Relaxed crystal structures

ZrWC2 (R-3m), relaxed in r2SCAN:
{"group": "R-3m", "cell": {"a": 3.187, "c": 15.67}, "sites": [["Zr", "3a", 0, 0, 0], ["W", "3b", 0, 0, 0.5], ["C", "6c", 0, 0, 0.244]]}

ZrTa2C2 (R-3m), relaxed in r2SCAN:
{"group": "R-3m", "cell": {"a": 3.191, "c": 22.971}, "sites": [["Zr", "3a", 0, 0, 0], ["Ta", "6c", 0, 0, 0.2197], ["C", "6c", 0, 0, 0.3967]]}

Zr3Pt2C2 (R-3m), relaxed in r2SCAN:
{"group": "R-3m", "cell": {"a": 3.341, "c": 33.716}, "sites": [["Zr", "3a", 0, 0, 0], ["Zr", "6c", 0, 0, 0.2539], ["Pt", "6c", 0, 0, 0.1377], ["C", "6c", 0, 0, 0.3745]]}

ZrMo2C2 (R-3m), relaxed in r2SCAN:
{"group": "R-3m", "cell": {"a": 3.125, "c": 22.351}, "sites": [["Zr", "3a", 0, 0, 0], ["Mo", "6c", 0, 0, 0.2182], ["C", "6c", 0, 0, 0.3989]]}

Zr2Ta4C5 (C2/m), relaxed in r2SCAN:
{"group": "C2/m", "cell": {"a": 13.911, "b": 3.198, "c": 6.434, "beta": 103.88}, "sites": [["Zr", "4i", 0.1679, 0, 0.5811], ["Ta", "4i", 0.497, 0, 0.2617], ["Ta", "4i", 0.1704, 0, 0.0839], ["C", "2c", 0, 0, 0.5], ["C", "4i", 0.6594, 0, 0.3152], ["C", "4i", 0.6688, 0, 0.8421]]}

Zr2W2C3 (C2/m), relaxed in PBE0:
{"group": "C2/m", "cell": {"a": 11.037, "b": 3.173, "c": 5.483, "beta": 109.06}, "sites": [["Zr", "4i", 0.3852, 0, 0.1602], ["W", "4i", 0.1487, 0, 0.3404], ["C", "2a", 0, 0, 0], ["C", "4i", 0.2472, 0, 0.7497]]}

ZrMo4C4 (C2/m), relaxed in PBE0:
{"group": "C2/m", "cell": {"a": 10.29, "b": 3.124, "c": 7.603, "beta": 119.96}, "sites": [["Zr", "2a", 0, 0, 0], ["Mo", "4i", 0.7918, 0, 0.1866], ["Mo", "4i", 0.6172, 0, 0.39], ["C", "4i", 0.397, 0, 0.1119], ["C", "4i", 0.2092, 0, 0.3113]]}

Zr2Tc2C3 (C2/m), relaxed in PBE0:
{"group": "C2/m", "cell": {"a": 10.979, "b": 3.133, "c": 5.464, "beta": 111.13}, "sites": [["Zr", "4i", 0.3888, 0, 0.1676], ["Tc", "4i", 0.1559, 0, 0.3342], ["C", "2a", 0, 0, 0], ["C", "4i", 0.2413, 0, 0.7454]]}

Zr2Ru2C3 (C2/m), relaxed in PBE0:
{"group": "C2/m", "cell": {"a": 10.713, "b": 3.247, "c": 5.332, "beta": 109.53}, "sites": [["Zr", "4i", 0.3874, 0, 0.1624], ["Ru", "4i", 0.157, 0, 0.3362], ["C", "2a", 0, 0, 0], ["C", "4i", 0.2453, 0, 0.74]]}

ZrTcC2 (Pnma), relaxed in PBE0:
{"group": "Pnma", "cell": {"a": 5.506, "b": 3.134, "c": 10.317}, "sites": [["Zr", "4c", 0.0834, 0.25, 0.146], ["Tc", "4c", 0.4153, 0.25, 0.9042], ["C", "4c", 0.1623, 0.25, 0.7511], ["C", "4c", 0.7505, 0.25, 0.006]]}

Zr2Tc2C3 (C2/m), relaxed in r2SCAN:
{"group": "C2/m", "cell": {"a": 11.023, "b": 3.159, "c": 5.489, "beta": 110.82}, "sites": [["Zr", "4i", 0.3889, 0, 0.1671], ["Tc", "4i", 0.1555, 0, 0.3349], ["C", "2a", 0, 0, 0], ["C", "4i", 0.2419, 0, 0.7457]]}
